Relaxed structures from a DFT study of Al substituting for W at the coincidence interface of tetragonal WSi2(110) with Ti-terminated TiN(111)

They can include metastable forms and reference structures, such as a clean host or a free molecule. Learned potentials proposed many of the starting structures, and made any amorphous part.

A slab (AlN27Si48Ti36W23, net moment 4.2 μB), relaxed in r2SCAN with the first 30 atoms held:
135
Lattice="9.0291 0 0 4.4596 7.8509 0 0 0 33.88" pbc="T T F"
N 1.391 0.818 12.52
N 4.408 0.818 12.522
N 7.414 0.821 12.527
N 2.881 3.44 12.522
N 5.901 3.442 12.517
N 8.901 3.417 12.461
N 4.369 6.053 12.527
N 7.361 6.063 12.461
N 10.404 6.063 12.454
Ti 8.886 5.18 13.422
Ti 10.402 2.576 13.632
Ti 7.371 7.783 13.632
Ti 4.413 2.576 13.725
Ti 7.414 2.59 13.675
Ti 5.907 5.179 13.675
Ti 11.871 5.183 13.668
Ti 10.363 7.774 13.668
Ti 13.374 7.792 13.751
Si 8.937 2.497 15.885
Si 11.16 3.834 15.91
Si 6.61 3.855 15.916
Si 6.579 6.549 15.885
Si 11.193 6.523 15.89
Si 8.839 7.822 15.91
W 6.65 1.259 16.034
W 4.373 5.172 16.034
W 8.887 5.18 15.976
W 2.151 1.26 16.056
Si 4.372 2.553 16.194
Si 13.402 7.808 16.215
Al 4.435 0.846 4.445
Ti 4.401 2.549 6.519
Ti 7.391 2.559 6.48
Ti 10.435 2.562 6.481
Ti 5.883 5.184 6.499
Ti 8.896 5.2 6.482
Ti 11.908 5.184 6.5
Ti 7.394 7.819 6.511
Ti 10.364 7.819 6.516
Ti 13.391 7.804 6.497
N 2.892 1.7 7.625
N 5.915 1.7 7.629
N 8.918 1.699 7.592
N 4.385 4.321 7.609
N 7.398 4.309 7.59
N 10.402 4.31 7.59
N 5.864 6.928 7.602
N 8.882 6.924 7.619
N 11.901 6.928 7.606
Ti 1.395 0.82 8.82
Ti 4.408 0.823 8.84
Ti 7.422 0.822 8.827
Ti 2.885 3.444 8.822
Ti 5.895 3.444 8.822
Ti 8.904 3.437 8.787
Ti 4.372 6.057 8.821
Ti 7.375 6.056 8.802
Ti 10.397 6.055 8.804
N 8.891 5.183 10.037
N 4.398 2.572 10.087
N 7.404 2.556 10.058
N 10.416 2.556 10.058
N 5.872 5.187 10.064
N 11.912 5.188 10.065
N 7.356 7.805 10.066
N 10.392 7.806 10.067
N 13.387 7.801 10.072
Ti 2.905 1.699 11.334
Ti 5.899 1.695 11.348
Ti 8.918 1.699 11.309
Ti 4.381 4.303 11.347
Ti 7.375 4.298 11.266
Ti 10.419 4.303 11.267
Ti 5.874 6.929 11.311
Ti 8.883 6.946 11.269
Ti 11.88 6.923 11.315
Si 5.533 0.597 18.247
Si 7.779 1.912 18.246
Si 3.245 4.527 18.247
Si 7.77 4.53 18.205
Si 5.498 5.831 18.246
Si 10.004 5.83 18.205
W 7.745 7.139 18.25
Si 1.036 0.611 18.314
Si 3.251 1.9 18.304
W 5.529 3.226 18.28
W 10.026 3.22 18.25
W 12.243 7.134 18.28
W 6.66 1.248 20.527
W 2.143 1.255 20.547
Si 4.403 2.571 20.548
Si 8.909 2.574 20.523
Si 6.636 3.87 20.542
Si 11.14 3.87 20.52
W 4.367 5.186 20.527
W 8.885 5.179 20.528
Si 6.632 6.487 20.523
Si 11.133 6.487 20.543
Si 8.861 7.787 20.52
Si 13.37 7.79 20.547
Si 1.026 0.605 22.807
Si 5.533 0.609 22.797
Si 3.273 1.913 22.833
Si 7.77 1.912 22.797
W 5.515 3.218 22.777
W 10.028 3.216 22.794
Si 3.256 4.522 22.797
Si 7.759 4.524 22.824
Si 5.494 5.824 22.797
Si 9.996 5.826 22.799
W 7.743 7.143 22.794
W 12.256 7.141 22.816
W 6.65 1.264 25.047
W 4.377 5.169 25.047
W 2.162 1.266 25.066
Si 8.912 2.566 25.073
Si 11.143 3.868 25.073
W 8.864 5.167 25.064
Si 6.626 6.494 25.073
Si 11.136 6.489 25.096
Si 8.86 7.79 25.073
Si 13.378 7.794 25.097
Si 4.436 2.59 25.158
Si 6.593 3.845 25.156
W 10.028 3.217 27.213
W 7.743 7.142 27.213
W 12.257 7.142 27.22
Si 5.574 0.576 27.306
Si 7.779 1.86 27.305
Si 3.248 4.574 27.306
Si 5.452 5.857 27.305
Si 1.063 0.626 27.401
Si 3.232 1.889 27.363
Si 7.795 4.545 27.362
Si 9.963 5.807 27.4
